Relaxed point defects in AlAsTe (Pnma)

Each is one defect in a periodic cell, named by the atoms that it adds and removes. Nearby atoms may have rearranged, and its site needn't be the most stable one. Unless it was free, the lattice is the bulk crystal's, which may come from another functional.

Al in place of one Te atom (Al17As16Te15, charge +1), relaxed in r2SCAN+rVV10:
48
Lattice="7.2215 -7.8823 0 7.2215 7.8823 0 0 0 11.8292" pbc="T T T"
Al 8.403 4.944 0.416
Al 8.356 1.044 0.648
As 3.601 -2.989 0.744
As 10.842 -2.937 0.804
Al 8.411 -2.843 0.788
As 10.792 0.884 0.795
As 3.644 1.005 0.826
Al 1.245 1.316 0.752
Te 7.014 7.062 1.255
Te 7.041 3.086 1.733
Te 6.978 -0.894 1.836
Te 7.174 -4.78 2.158
Te 3.441 -1.029 4.129
Te 10.681 -1.022 4.125
Te 3.504 2.933 4.129
Te 10.67 2.925 4.125
As 7.236 -6.942 5.131
As 7.244 0.928 5.092
As 7.221 -3.002 5.237
As 7.256 4.94 5.15
Al 4.784 -2.992 5.305
Al 4.821 0.935 5.26
Al 12.025 0.957 5.268
Al 4.83 4.917 5.284
Al 9.715 -4.971 6.616
Al 2.472 -1.005 6.64
Al 9.679 -0.996 6.625
Al 9.669 2.934 6.626
As 7.238 2.906 6.747
As 7.298 -5.037 6.84
As 7.255 -0.988 6.827
As 7.271 6.911 6.828
Te 3.794 -2.983 7.802
Te 11.014 -2.973 7.769
Te 3.842 0.96 7.78
Te 11.039 0.974 7.769
Te 7.394 4.741 9.766
Te 7.355 0.938 9.983
Te 7.406 -3.002 10.105
Al 7.225 -7.066 10.165
Al 13.049 -1.204 10.598
As 10.631 -1.032 10.93
As 3.565 -0.954 10.956
As 11.066 2.817 10.988
As 3.564 2.985 10.976
Al 6 2.912 11.085
Al 6.001 -1.01 11.151
Al 6.27 -4.9 11.495

Al in place of one Te atom (Al17As16Te15, charge +3), loosely relaxed in r2SCAN+rVV10:
48
Lattice="7.2215 -7.8823 0 7.2215 7.8823 0 0 0 11.8292" pbc="T T T"
Al 1.027 0.895 0.227
Al 8.366 -2.955 0.612
As 3.564 -2.941 0.649
Al 8.287 0.938 0.726
As 3.431 0.984 0.669
Al 8.344 4.849 0.694
As 10.806 -2.962 0.753
As 10.708 0.976 0.864
Te 7.104 -5.048 1.709
Te 6.89 -1.054 1.745
Te 7.137 6.928 1.844
Te 6.955 2.941 1.855
Te 3.464 -0.967 4.077
Te 10.75 -0.961 4.119
Te 10.709 2.963 4.109
Te 3.506 3.023 4.16
As 7.265 -2.916 5.107
As 7.227 1.017 5.128
Al 4.836 -2.94 5.232
Al 4.802 1.005 5.229
As 7.33 -6.853 5.254
Al 12.088 1.011 5.276
Al 4.846 4.99 5.359
As 7.306 5.015 5.4
Al 9.7 -4.839 6.648
Al 2.547 -0.983 6.553
Al 9.715 -0.928 6.616
Al 9.713 2.955 6.622
As 7.279 -4.851 6.809
As 7.28 -0.958 6.772
As 7.286 2.922 6.873
As 7.385 7.092 7.062
Te 3.848 -2.939 7.744
Te 11.031 -2.891 7.829
Te 3.785 1.031 7.833
Te 11.102 1.021 7.772
Al 1.326 -0.201 9.492
Te 7.266 -3.107 9.968
Te 7.409 1.003 9.983
Te 7.316 4.983 10.031
As 3.572 -0.957 10.854
As 10.71 -0.874 10.932
As 10.615 2.789 10.882
As 3.554 3.005 10.857
Al 6.05 -0.985 11.002
Al 5.95 2.841 11.185
Al 5.618 -4.476 11.468
Al 13.002 -1.307 11.474

Al in place of one Te atom (Al17As16Te15, charge -1), relaxed in r2SCAN+rVV10:
48
Lattice="7.2215 -7.8823 0 7.2215 7.8823 0 0 0 11.8292" pbc="T T T"
Al 1.337 1.044 0.189
Al 8.375 -3.045 0.591
Al 8.376 0.99 0.621
Al 8.449 5.014 0.627
As 3.653 -2.993 0.825
As 10.807 -2.995 0.782
As 3.738 0.976 0.759
As 10.771 0.949 0.893
Te 7.137 -5.069 1.692
Te 7.047 -1.029 1.695
Te 7.076 3.03 1.734
Te 7.238 7.081 1.697
Te 10.687 -0.97 4.124
Te 3.15 2.908 4.173
Te 10.819 2.903 4.197
Te 3.483 -1.099 4.291
As 7.315 -2.608 4.919
As 6.984 1.109 5.127
As 7.084 4.809 5.126
Al 4.627 4.815 5.278
Al 4.986 -3.031 5.405
Al 12.085 0.896 5.405
Al 4.542 1.058 5.416
As 7.295 -7.091 5.481
Al 8.661 -4.223 6.22
Al 9.576 -0.931 6.586
Al 9.681 2.896 6.64
As 7.154 -0.855 6.697
Al 2.458 -1.162 6.771
As 7.225 2.949 6.811
As 7.216 6.617 6.871
As 7.183 -5.635 7.536
Te 10.666 -3.078 7.674
Te 10.956 0.908 7.832
Te 3.878 -3.11 7.851
Te 3.813 0.78 7.983
Al 1.602 1.681 9.375
Te 7.447 0.986 9.936
Te 7.32 -3.283 9.977
Te 7.377 5.245 10.013
Al 6.114 -1.068 11.029
As 3.692 -1.048 10.961
As 10.802 -0.994 11.023
As 10.799 2.913 11.041
As 3.751 2.951 10.958
Al 6.187 3.087 11.027
Al 5.983 -5.559 11.08
Al 13.206 -0.435 11.119

Al in place of one Te atom (Al17As16Te15, charge -3), loosely relaxed in r2SCAN+rVV10:
48
Lattice="7.2215 -7.8823 0 7.2215 7.8823 0 0 0 11.8292" pbc="T T T"
Al 1.281 0.869 0.11
Al 8.406 -3.055 0.554
Al 8.438 0.962 0.612
Al 8.409 4.951 0.647
As 10.817 -2.974 0.85
As 3.638 0.983 0.823
As 10.849 0.999 0.826
As 3.624 -2.992 0.851
Te 7.107 -5.114 1.505
Te 7.164 6.972 1.736
Te 7.143 -1.048 1.789
Te 7.082 2.928 1.761
Te 10.708 2.898 4.143
Te 3.254 -0.976 4.183
Te 10.875 -1.011 4.215
Te 3.517 3.022 4.283
As 7.122 0.868 5.042
As 7.395 4.625 4.975
As 7.132 -2.922 5.126
Al 4.684 -2.905 5.3
Al 4.683 0.913 5.409
Al 12.078 1.022 5.435
Al 5.051 4.931 5.437
As 7.258 -6.736 5.461
Al 1.553 -1.599 6.297
Al 9.715 -1.011 6.641
Al 9.616 2.876 6.606
As 7.266 -0.995 6.735
As 7.207 2.79 6.681
Al 9.733 -4.938 6.803
As 7.271 -4.746 6.952
As 7.077 7.53 7.509
Te 3.498 -2.869 7.702
Te 11.099 -2.909 7.848
Te 3.825 0.966 7.861
Te 10.937 0.996 7.858
Al 7.532 -6.894 9.558
Te 7.397 -2.923 9.921
Te 7.412 0.97 9.968
Te 7.405 4.953 9.996
Al 6.081 -5.207 10.752
As 3.698 -1.016 11.027
As 10.896 -1.006 11.047
Al 13.357 -0.678 10.99
As 3.682 2.959 10.99
As 10.843 2.978 11
Al 6.113 -1.011 11.139
Al 6.1 2.975 11.103

Al in place of one Te atom (Al17As16Te15, charge +2, atomic moments summing to 0.5 μB), relaxed in r2SCAN+rVV10:
48
Lattice="7.2215 -7.8823 0 7.2215 7.8823 0 0 0 11.8292" pbc="T T T"
Al 0.891 0.853 0.372
Al 8.34 -2.972 0.643
As 3.326 0.999 0.635
As 3.543 -2.956 0.682
Al 8.279 0.924 0.707
Al 8.313 4.861 0.721
As 10.776 -2.959 0.774
As 10.696 0.972 0.907
Te 7.039 -5.028 1.791
Te 6.865 -1.046 1.752
Te 6.935 2.917 1.835
Te 7.132 6.842 1.994
Te 3.504 -0.969 4.086
Te 10.729 -0.97 4.114
Te 3.504 2.996 4.122
Te 10.707 2.971 4.117
As 7.271 -2.949 5.109
As 7.283 1.004 5.102
As 7.301 -6.847 5.201
Al 4.859 1.011 5.214
Al 4.846 -2.947 5.251
Al 12.071 1.006 5.272
Al 4.846 4.965 5.305
As 7.288 4.967 5.274
Al 9.729 -4.868 6.621
Al 2.575 -0.96 6.571
Al 9.717 -0.949 6.611
Al 9.712 2.954 6.624
As 7.304 -4.878 6.806
As 7.288 -0.971 6.751
As 7.286 2.932 6.817
As 7.394 7.042 6.943
Te 3.846 -2.947 7.755
Te 11.059 -2.903 7.794
Te 3.876 1.035 7.76
Te 11.093 1.005 7.771
Al 1.256 -0.208 9.499
Te 7.232 -3.104 10.001
Te 7.369 1 9.986
Te 7.338 4.995 10.051
As 3.53 -0.982 10.869
As 10.599 2.78 10.921
As 3.52 3.02 10.853
Al 6.005 -0.977 11.029
As 10.884 -0.903 11.017
Al 5.929 2.905 11.166
Al 13.317 -0.884 11.357
Al 5.606 -4.496 11.507

Al in place of one Te atom (Al17As16Te15, charge -2, atomic moments summing to 0.3 μB), loosely relaxed in r2SCAN+rVV10:
48
Lattice="7.2215 -7.8823 0 7.2215 7.8823 0 0 0 11.8292" pbc="T T T"
Al 1.17 0.81 0.225
Al 8.434 -3.026 0.553
Al 8.441 0.953 0.608
Al 8.432 4.883 0.684
As 3.648 -3.003 0.843
As 10.851 -2.966 0.804
As 3.555 0.958 0.753
As 10.868 1.007 0.81
Te 7.098 -5.083 1.49
Te 7.12 -1.049 1.773
Te 7.038 2.894 1.752
Te 7.161 6.887 1.837
Te 10.692 2.915 4.134
Te 3.254 -0.96 4.192
Te 10.876 -0.995 4.211
Te 3.527 3.031 4.294
As 7.399 4.609 4.971
As 7.136 -2.897 5.133
As 7.101 0.869 5.061
Al 4.683 -2.896 5.295
Al 4.669 0.923 5.449
Al 12.066 1.044 5.424
Al 5.05 4.948 5.433
As 7.252 -6.714 5.479
Al 1.564 -1.634 6.277
Al 9.724 -0.992 6.643
Al 9.622 2.885 6.606
As 7.211 2.792 6.692
Al 9.75 -4.911 6.806
As 7.273 -0.979 6.757
As 7.277 -4.694 6.924
As 7.094 7.529 7.473
Te 3.507 -2.862 7.701
Te 11.119 -2.884 7.853
Te 3.802 0.986 7.9
Te 10.954 1.016 7.857
Al 7.398 -6.912 9.548
Te 7.462 -2.867 9.898
Te 7.414 0.964 9.957
Te 7.448 4.897 10.009
Al 6.121 -5.049 10.724
As 3.633 2.954 10.927
As 3.667 -1.055 10.978
As 10.986 -0.966 11.013
As 10.867 2.976 10.981
Al 6.089 -1.004 11.121
Al 13.466 -0.868 11.12
Al 6.06 2.938 11.085

As in place of one Al atom (Al15As17Te16, charge +2), relaxed in r2SCAN+rVV10:
48
Lattice="7.2215 -7.8823 0 7.2215 7.8823 0 0 0 11.8292" pbc="T T T"
Al 8.5 -2.93 0.586
As 1.189 0.956 0.613
Al 8.506 4.852 0.592
Al 8.491 0.957 0.678
As 3.704 -2.994 0.807
As 10.92 -2.966 0.799
As 3.662 0.956 0.825
As 10.925 0.958 0.797
Te 7.098 -4.936 1.73
Te 7.089 6.855 1.734
Te 7.105 -1.028 1.811
Te 7.119 2.953 1.822
Te 3.402 -1.004 4.103
Te 10.58 -1.012 4.11
Te 3.41 2.946 4.103
Te 10.587 2.944 4.103
As 7.113 -6.912 5.111
As 7.199 0.967 5.075
As 7.141 -3.008 5.168
Al 4.778 0.971 5.224
As 7.147 4.958 5.165
Al 4.709 -2.985 5.274
Al 11.895 0.969 5.264
Al 4.719 4.93 5.277
Al 9.678 -4.959 6.616
Al 2.45 -0.965 6.619
Al 9.585 -1.003 6.621
Al 9.582 2.955 6.613
As 7.243 -5.013 6.771
As 7.159 -0.99 6.766
As 7.155 2.929 6.756
As 7.238 6.964 6.787
Te 3.837 0.981 7.748
Te 3.723 -2.967 7.775
Te 10.953 -2.958 7.779
Te 10.929 0.981 7.763
Te 7.445 -6.938 9.868
Te 7.451 -2.952 9.938
Te 7.444 4.847 9.943
Te 7.495 0.946 9.995
As 10.864 -0.997 10.94
As 10.858 2.927 10.946
Al 6.056 -4.914 11.006
Al 13.282 -1.068 11.009
As 3.675 -0.977 10.997
As 3.686 2.901 11.006
Al 6.128 -0.992 11.131
Al 6.139 2.886 11.146

As in place of one Al atom (Al15As17Te16, charge -2), relaxed in r2SCAN+rVV10:
48
Lattice="7.2215 -7.8823 0 7.2215 7.8823 0 0 0 11.8292" pbc="T T T"
As 1.491 0.222 0.396
Al 8.552 5.534 0.53
As 3.718 -2.911 0.741
Al 8.486 1.127 0.724
Al 8.436 -3.076 0.828
As 10.898 1.018 0.821
As 10.873 -3.011 0.935
As 3.937 0.781 0.887
Te 7.212 -0.918 1.834
Te 7.294 3.203 1.789
Te 6.955 -4.87 1.898
Te 6.721 7.009 1.946
Te 3.37 2.903 4.05
Te 3.344 -1.035 4.087
Te 10.591 -1.023 4.08
Te 10.615 2.915 4.064
As 7.146 -2.957 5.024
As 7.162 4.888 5.032
As 7.161 -6.924 5.059
As 7.132 0.953 5.072
Al 4.73 -2.99 5.209
Al 4.703 0.94 5.227
Al 11.96 0.947 5.217
Al 4.738 4.876 5.188
Al 9.574 -4.95 6.549
Al 9.574 2.913 6.545
Al 2.342 -1.032 6.588
Al 9.577 -1.018 6.561
As 7.15 -4.933 6.719
As 7.156 -1.022 6.738
As 7.15 2.933 6.727
As 7.134 6.844 6.723
Te 3.719 -3.001 7.712
Te 10.957 -2.989 7.687
Te 3.689 0.963 7.721
Te 10.92 0.953 7.7
Te 7.06 -6.947 9.706
Te 7.547 1.043 10.021
Te 7.34 4.98 9.989
Te 7.618 -3.087 10.069
As 3.969 -1.006 10.916
As 10.951 2.994 10.976
Al 6.366 -1.039 11.138
As 10.773 -1.04 11.086
Al 6.159 -5.006 11.229
Al 13.191 -0.943 11.164
As 3.734 2.845 11.171
Al 6.166 2.968 11.239

As in place of one Al atom (Al15As17Te16, charge -4), loosely relaxed in r2SCAN+rVV10:
48
Lattice="7.2215 -7.8823 0 7.2215 7.8823 0 0 0 11.8292" pbc="T T T"
Al 5.618 -0.158 0.107
Al 8.892 5.995 0.431
Al 8.331 -3.102 0.68
As 3.746 -3.124 0.928
As 10.904 0.875 0.945
Al 8.47 0.988 0.934
As 10.757 -2.855 0.971
As 3.846 1.328 0.95
Te 7.233 -5.17 1.752
Te 6.895 6.812 1.878
Te 7.198 -1.067 2.047
Te 7.273 3.008 2.036
Te 3.308 -1.001 3.981
Te 10.61 2.861 3.97
Te 10.575 -1.03 4.104
Te 3.272 2.951 4.12
As 7.11 -3.029 5.001
As 7.075 0.948 4.981
As 7.086 4.908 4.984
As 7.091 -6.923 5.096
Al 4.679 -3.002 5.068
Al 4.652 0.964 5.173
Al 11.894 0.945 5.269
Al 4.68 4.88 5.263
Al 9.473 2.908 6.401
Al 2.297 -1.028 6.489
Al 9.469 -1.027 6.541
Al 9.512 -4.944 6.627
As 7.048 -1.053 6.663
As 7.077 2.92 6.67
As 7.102 6.839 6.734
As 7.08 -4.936 6.768
Te 3.651 -3.037 7.539
Te 10.864 -2.953 7.748
Te 3.678 0.925 7.675
Te 10.731 0.977 7.697
Te 6.825 -6.955 9.594
Te 7.517 -3.068 10.039
Te 7.605 5.032 10.057
Te 7.375 0.985 10.288
As 4.338 -1.788 10.734
As 10.845 -1.024 11.118
As 2.612 0.025 11.06
Al 6.181 -5.022 11.184
Al 13.293 -0.951 11.206
As 10.923 2.825 11.202
As 3.969 3.204 11.174
Al 6.381 3.174 11.437

As in place of one Al atom (Al15As17Te16, charge -1, atomic moments summing to 0.5 μB), relaxed in r2SCAN+rVV10:
48
Lattice="7.2215 -7.8823 0 7.2215 7.8823 0 0 0 11.8292" pbc="T T T"
As 1.515 0.044 0.247
Al 8.455 5.298 0.594
Al 8.503 1.088 0.715
Al 8.436 -3.062 0.808
As 3.675 -2.915 0.779
As 3.828 0.887 0.828
As 10.915 1.01 0.814
As 10.878 -2.979 0.875
Te 7.217 3.111 1.802
Te 7.046 -4.923 1.89
Te 7.209 -0.923 1.858
Te 6.755 6.986 1.884
Te 3.356 -1.019 4.076
Te 10.599 -1.014 4.09
Te 3.379 2.919 4.06
Te 10.61 2.924 4.074
As 7.168 -6.923 5.071
As 7.156 -2.959 5.052
As 7.145 0.961 5.08
As 7.16 4.901 5.058
Al 4.734 -2.98 5.207
Al 4.717 0.951 5.223
Al 11.965 0.958 5.222
Al 4.735 4.887 5.212
Al 9.587 -4.947 6.56
Al 2.36 -1.016 6.581
Al 9.588 -1.009 6.579
Al 9.588 2.931 6.562
As 7.162 -4.938 6.727
As 7.16 2.934 6.736
As 7.153 6.86 6.735
As 7.164 -1.007 6.751
Te 3.732 -2.982 7.711
Te 10.951 -2.981 7.71
Te 3.716 0.969 7.718
Te 10.945 0.966 7.71
Te 7.189 -6.906 9.832
Te 7.536 1.045 10.022
Te 7.35 4.972 9.98
Te 7.569 -3.032 10.067
As 3.934 -1.008 10.927
As 10.754 -1.01 11.033
As 10.943 2.994 10.988
Al 13.165 -0.968 11.129
As 3.707 2.898 11.08
Al 6.342 -0.996 11.175
Al 6.141 2.968 11.201
Al 6.149 -4.943 11.278

As in place of one Al atom (Al15As17Te16, charge -3, atomic moments summing to 0.5 μB), loosely relaxed in r2SCAN+rVV10:
48
Lattice="7.2215 -7.8823 0 7.2215 7.8823 0 0 0 11.8292" pbc="T T T"
Al 5.537 -0.127 0.11
Al 8.66 5.587 0.604
Al 8.279 -3.006 0.711
As 3.766 -3.178 0.812
Al 8.45 1.038 0.842
As 10.737 -2.862 0.888
As 10.875 0.854 0.905
As 3.694 1.324 0.915
Te 7.152 -5.038 1.847
Te 7.312 3.159 1.869
Te 6.848 6.911 1.916
Te 7.159 -0.945 2.059
Te 3.336 -0.991 3.983
Te 10.611 2.866 3.97
Te 10.589 -1.035 4.102
Te 3.331 2.951 4.117
As 7.146 -2.999 4.999
As 7.107 0.98 5.033
As 7.117 4.905 5.043
As 7.138 -6.912 5.083
Al 4.71 -2.997 5.052
Al 11.938 0.944 5.223
Al 4.683 0.964 5.203
Al 4.708 4.889 5.271
Al 9.525 2.906 6.427
Al 2.327 -1.03 6.491
Al 9.544 -4.941 6.615
Al 9.526 -1.019 6.556
As 7.114 -4.922 6.747
As 7.1 -1.022 6.68
As 7.127 2.93 6.735
As 7.135 6.862 6.745
Te 3.701 -3.031 7.53
Te 3.684 0.927 7.7
Te 10.847 0.976 7.684
Te 10.89 -2.96 7.757
Te 7.17 -6.942 9.76
Te 7.524 5.019 10.019
Te 7.423 -3.006 10.079
Te 7.303 0.96 10.233
As 4.358 -1.803 10.681
As 10.861 -1.007 11.05
As 10.961 2.754 11.117
As 3.811 3.161 11.079
Al 6.218 -5.022 11.241
Al 13.307 -0.935 11.232
As 2.466 -0.251 11.293
Al 6.236 3.138 11.301

Te in place of one Al atom (Al15As16Te17, charge +1), relaxed in r2SCAN+rVV10:
48
Lattice="7.2215 -7.8823 0 7.2215 7.8823 0 0 0 11.8292" pbc="T T T"
Al 8.435 0.995 0.633
Al 8.429 4.91 0.611
Al 8.439 -2.915 0.653
As 3.637 -2.923 0.799
As 10.871 -2.948 0.831
As 3.789 0.993 0.757
As 10.86 1.005 0.82
Te 6.881 -4.796 1.784
Te 7.048 -0.963 1.79
Te 7.076 2.963 1.807
Te 6.861 6.772 1.776
Te 1.465 0.973 2.245
Te 10.613 -0.998 4.127
Te 3.485 2.977 4.147
Te 10.626 2.952 4.133
Te 3.481 -1.033 4.16
As 7.231 -2.953 5.098
As 7.232 0.979 5.103
As 7.242 4.92 5.092
As 7.121 -6.914 5.206
Al 4.822 -3.034 5.311
Al 4.816 0.975 5.279
Al 11.915 0.972 5.3
Al 4.825 4.987 5.284
Al 9.644 -4.93 6.635
Al 9.618 -0.99 6.636
Al 9.618 2.952 6.641
Al 2.437 -0.993 6.65
As 7.211 -4.92 6.803
As 7.196 -0.999 6.768
As 7.194 2.953 6.759
As 7.228 6.853 6.802
Te 3.78 -2.968 7.786
Te 11.004 -2.954 7.759
Te 3.797 0.989 7.76
Te 10.952 0.981 7.793
Te 7.467 -6.902 9.878
Te 7.445 -2.941 9.994
Te 7.414 0.995 9.979
Te 7.37 4.912 9.978
Al 6.13 -5.028 10.989
As 10.854 -0.963 10.989
As 3.592 -0.939 10.969
Al 13.306 -0.866 10.979
As 3.587 2.954 11.005
As 10.898 2.971 10.973
Al 6.057 -0.976 11.102
Al 6.043 2.937 11.141

Te in place of one Al atom (Al15As16Te17, charge -1), loosely relaxed in r2SCAN+rVV10:
48
Lattice="7.2215 -7.8823 0 7.2215 7.8823 0 0 0 11.8292" pbc="T T T"
Al 8.467 0.995 0.611
Al 8.41 -3.015 0.659
As 4.214 0.99 0.742
Al 8.406 5.011 0.669
As 10.846 -3.012 0.817
As 3.63 -2.882 0.815
As 10.875 0.993 0.798
Te 1.531 0.99 1.512
Te 6.782 -4.774 1.804
Te 7.145 -0.978 1.766
Te 7.143 2.97 1.77
Te 6.76 6.764 1.808
Te 3.402 -1.022 4.12
Te 10.614 -0.993 4.115
Te 10.623 2.942 4.108
Te 3.391 2.972 4.129
As 7.167 -6.896 5.131
As 7.174 -2.946 5.076
As 7.145 0.981 5.084
As 7.184 4.919 5.064
Al 4.76 -2.969 5.265
Al 4.719 0.98 5.253
Al 11.964 0.976 5.274
Al 4.765 4.925 5.259
Al 9.588 -4.914 6.623
Al 2.363 -0.997 6.607
Al 9.594 -0.982 6.601
Al 9.587 2.947 6.587
As 7.167 -0.991 6.749
As 7.162 2.956 6.741
As 7.157 -4.915 6.785
As 7.157 6.867 6.768
Te 3.721 -2.966 7.745
Te 10.969 -2.945 7.746
Te 3.719 0.984 7.745
Te 10.925 0.99 7.75
Te 7.253 -6.9 9.777
Te 7.477 0.991 9.943
Te 7.474 -2.999 9.971
Te 7.474 4.97 9.979
Al 6.068 -4.994 11.038
As 10.828 -1.018 10.997
As 3.724 -0.944 10.97
Al 13.278 -0.915 11.037
As 3.723 2.938 10.976
As 10.843 3.015 10.996
Al 6.145 -0.986 11.091
Al 6.143 2.965 11.101

Te in place of one Al atom (Al15As16Te17, charge -3), relaxed in r2SCAN+rVV10:
48
Lattice="7.2215 -7.8823 0 7.2215 7.8823 0 0 0 11.8292" pbc="T T T"
As 4.224 1.003 0.555
As 10.863 -3.075 0.705
Al 8.444 0.883 0.658
Al 8.319 5.107 0.719
Al 8.486 -3.664 0.794
As 3.539 -2.872 0.797
As 10.846 0.953 0.778
Te 1.807 1.623 1.399
Te 7.146 2.929 1.716
Te 7.259 -1.145 1.787
Te 6.721 6.748 1.879
Te 6.358 -4.779 2.016
Te 3.395 -0.93 4.04
Te 10.646 -0.986 4.133
Te 10.519 2.966 4.108
Te 3.462 3.059 4.18
As 7.167 -6.835 5.031
As 7.159 -2.924 5.028
As 7.149 1.005 5.114
As 7.209 4.939 5.085
Al 4.726 -2.935 5.152
Al 11.963 1.032 5.23
Al 4.724 1.021 5.264
Al 4.811 4.973 5.358
Al 2.372 -0.957 6.54
Al 9.629 -4.856 6.646
Al 9.599 -0.938 6.597
Al 9.55 2.979 6.593
As 7.184 -4.883 6.732
As 7.173 -0.994 6.745
As 7.177 6.946 6.733
As 7.136 2.974 6.796
Te 3.739 -2.929 7.667
Te 3.713 0.994 7.746
Te 10.944 1.039 7.723
Te 10.95 -2.872 7.821
Te 7.123 -6.919 9.847
Te 7.504 0.868 9.955
Te 7.51 5.032 9.963
Te 7.473 -3.189 10.099
As 3.879 2.957 10.783
As 3.803 -1.035 10.88
As 10.814 -1.062 10.969
Al 6.27 2.966 11.014
As 10.751 3.011 11.014
Al 5.956 -5.063 11.235
Al 6.218 -1.141 11.175
Al 13.248 -0.951 11.177

Te in place of one Al atom (Al15As16Te17, charge -2, atomic moments summing to 0.6 μB), loosely relaxed in r2SCAN+rVV10:
48
Lattice="7.2215 -7.8823 0 7.2215 7.8823 0 0 0 11.8292" pbc="T T T"
As 4.267 0.985 0.615
Al 8.46 1.003 0.617
Al 8.343 -3.128 0.721
Al 8.35 5.128 0.704
As 10.796 -3.072 0.798
As 3.583 -2.835 0.787
As 10.86 0.989 0.804
Te 1.796 1.023 1.492
Te 7.153 -0.983 1.749
Te 7.144 2.993 1.739
Te 6.66 -4.768 1.875
Te 6.678 6.778 1.861
Te 3.398 -1.029 4.111
Te 10.618 -0.997 4.119
Te 10.618 2.942 4.109
Te 3.401 2.983 4.127
As 7.182 -6.892 5.099
As 7.173 -2.949 5.081
As 7.14 0.976 5.091
As 7.189 4.919 5.064
Al 4.709 0.976 5.242
Al 4.758 -2.968 5.269
Al 11.978 0.976 5.262
Al 4.773 4.92 5.278
Al 9.613 -4.907 6.622
Al 2.382 -1.004 6.604
Al 9.596 -0.974 6.598
Al 9.581 2.938 6.581
As 7.158 2.951 6.748
As 7.181 -4.925 6.779
As 7.17 -0.993 6.759
As 7.175 6.877 6.757
Te 3.734 0.982 7.741
Te 10.943 0.99 7.741
Te 3.716 -2.984 7.752
Te 10.964 -2.927 7.764
Te 7.19 -6.9 9.832
Te 7.498 0.985 9.936
Te 7.474 -3.064 9.991
Te 7.471 5.036 9.979
As 3.778 -0.973 10.877
As 3.772 2.953 10.888
As 10.789 -1.047 11.015
As 10.806 3.03 11.007
Al 6.028 -5.004 11.139
Al 6.19 -1.031 11.065
Al 13.237 -0.91 11.128
Al 6.186 3.006 11.059

Te in place of one As atom (Al16As15Te17, charge -1), loosely relaxed in r2SCAN+rVV10:
48
Lattice="7.2215 -7.8823 0 7.2215 7.8823 0 0 0 11.8292" pbc="T T T"
Al 8.393 4.909 0.536
Al 1.164 0.956 0.63
Al 8.422 0.977 0.699
As 3.579 -2.989 0.812
As 3.586 0.959 0.849
As 10.857 0.968 0.791
As 10.876 -2.963 0.888
Al 8.435 -2.941 0.852
Te 6.997 6.837 1.652
Te 7.069 2.98 1.779
Te 7.047 -4.971 1.854
Te 7.075 -0.945 1.947
Te 10.792 -0.951 4.001
Te 3.341 2.922 3.97
Te 3.419 -1.044 4.067
Te 10.963 2.819 4.271
Te 7.418 -7.355 4.885
As 7.155 1.075 5.003
As 7.23 -2.746 5.124
As 7.165 4.721 5.116
Al 4.705 1.01 5.174
Al 4.688 4.898 5.155
Al 4.824 -2.883 5.28
Al 5.561 -5.973 6.029
Al 9.245 -5.12 6.326
Al 9.79 -0.933 6.393
Al 2.442 -1.081 6.584
As 7.341 -0.78 6.66
Al 9.747 2.887 6.674
As 7.288 2.854 6.768
As 7.251 6.582 6.77
As 7.074 -4.297 7.065
Te 10.803 -3.073 7.576
Te 3.61 1.028 7.639
Te 3.831 -2.948 7.795
Te 11.095 0.916 7.858
Te 7.358 4.861 9.881
Te 7.395 -6.886 9.956
Te 7.385 0.938 10.047
Te 7.489 -2.927 10.184
As 3.66 -0.995 11.001
As 10.799 -1.036 10.989
Al 13.24 -1.023 11.004
As 10.867 2.949 10.954
As 3.596 2.953 11.033
Al 6.026 2.927 11.13
Al 6.068 -4.919 11.174
Al 6.07 -1.003 11.287

Te in place of one As atom (Al16As15Te17, charge -3), loosely relaxed in r2SCAN+rVV10:
48
Lattice="7.2215 -7.8823 0 7.2215 7.8823 0 0 0 11.8292" pbc="T T T"
Al 8.361 -2.92 0.605
Al 8.338 4.896 0.606
Al 8.418 0.985 0.688
As 10.848 0.99 0.663
As 3.538 -3.001 0.811
As 10.778 -2.907 0.823
Al 1.057 0.981 0.831
As 3.506 0.968 0.968
Te 6.862 -4.83 1.644
Te 6.853 6.804 1.666
Te 7.124 -0.974 1.917
Te 7.132 2.941 1.929
Te 3.672 -1.107 3.95
Te 3.644 3.099 3.955
Te 7.997 -6.895 4.277
Te 11.075 2.766 4.314
Te 11.14 -0.753 4.377
As 7.243 0.987 5.041
Al 4.79 1.001 5.126
As 7.269 -2.985 5.326
As 7.261 4.946 5.34
Al 4.859 -2.974 5.37
Al 4.854 4.926 5.387
Al 13.082 0.947 5.931
Al 9.175 -5.126 6.149
Al 1.979 -0.736 6.117
Al 9.827 2.907 6.641
Al 9.815 -0.914 6.673
As 7.36 -0.878 6.758
As 7.377 2.84 6.767
As 6.952 -4.804 7.129
As 7.021 6.752 7.137
Te 3.555 1.001 7.472
Te 10.748 -3.16 7.669
Te 3.544 -2.739 7.653
Te 10.998 0.999 8.033
Te 7.368 -2.868 9.944
Te 7.441 -6.916 10.02
Te 7.321 4.812 9.955
Te 7.302 0.987 10.082
As 10.77 3 10.85
Al 5.998 -4.895 10.939
As 10.757 -1.011 10.858
Al 13.2 -1.035 10.967
As 3.605 -0.951 11.079
As 3.589 2.921 11.096
Al 6.035 -1 11.273
Al 6.008 2.948 11.306
